Relaxed structures from a DFT study of a free-standing (111) film of 5 cation layers cut from monoclinic (P21/c) HfO2; at +1.5% biaxial strain, bare

They can include metastable forms, forms that only their symmetry keeps from distorting, and reference structures, such as a clean host or a free molecule. Many lattices were held, and may come from another functional. Learned potentials proposed many of the starting structures, and made any amorphous part.

A bulk crystal (HfO2), relaxed in r2SCAN+rVV10 with the lattice of the film's plane held:
{"group": "P-1", "cell": {"a": 5.133, "b": 5.206, "c": 5.289, "alpha": 91.02, "beta": 100.2, "gamma": 90.94}, "sites": [["Hf", "2i", 0.2742, 0.4562, 0.7071], ["Hf", "2i", 0.2788, 0.0416, 0.2078], ["O", "2i", 0.0691, 0.3346, 0.3414], ["O", "2i", 0.07, 0.1653, 0.8435], ["O", "2i", 0.4474, 0.7426, 0.98], ["O", "2i", 0.4497, 0.7575, 0.4788]]}

A film (20 Hf and 40 O atoms), relaxed in r2SCAN+rVV10:
60
Lattice="7.371 0 0 -3.1512 6.7918 0 0 0 27.3" pbc="T T F"
O -1.041 6.126 7.016
O -0.217 1.157 7.346
O 1.869 5.405 7.285
O 3.589 2.055 7.534
Hf 1.758 1.041 7.935
Hf 5.389 0.593 8.014
Hf -0.008 4.896 8.192
Hf 3.322 4.087 8.269
O 1.396 3.217 8.6
O 5.401 4.119 8.62
O 0.283 6.682 9.109
O 3.256 5.98 9.238
O 5.652 1.602 9.757
O 1.233 0.935 9.951
O 3.415 3.421 10.183
O -0.041 4.413 10.356
Hf 5.46 3.422 10.639
Hf 1.483 2.923 10.784
Hf 6.726 0.2 10.959
Hf -0.351 6.531 11.091
O -2.255 5.538 11.39
O 1.66 6.556 11.57
O -0.335 2.199 11.764
O 2.56 1.528 12.007
O 1.956 3.969 12.494
O 4.861 3.26 12.708
O -0.285 5.678 13.011
O 3.639 6.699 13.148
Hf 1.731 5.724 13.497
Hf -2.212 5.216 13.572
Hf 2.994 2.554 13.727
Hf -0.95 2.045 13.802
O 4.513 1.071 14.152
O 1.066 2.092 14.289
O 3.292 4.51 14.592
O -1.175 3.801 14.806
O -1.779 6.242 15.292
O 1.116 5.57 15.535
O 6.492 1.213 15.729
O 3.037 2.232 15.909
Hf 1.132 1.238 16.209
Hf 4.577 0.778 16.34
Hf -0.702 4.847 16.516
Hf 2.691 4.348 16.66
O 0.822 3.357 16.944
O 4.736 4.35 17.117
O 2.699 0.043 17.348
O 2.5 6.168 17.542
O 4.897 1.79 18.061
O 0.498 1.089 18.191
O 2.75 3.651 18.68
O -0.616 4.554 18.7
Hf 4.83 3.683 19.031
Hf 0.789 2.874 19.108
Hf 5.914 0.385 19.285
Hf -0.977 6.729 19.365
O 4.562 5.715 19.766
O -1.088 2.365 20.015
O 0.998 6.614 19.954
O 1.821 1.644 20.284
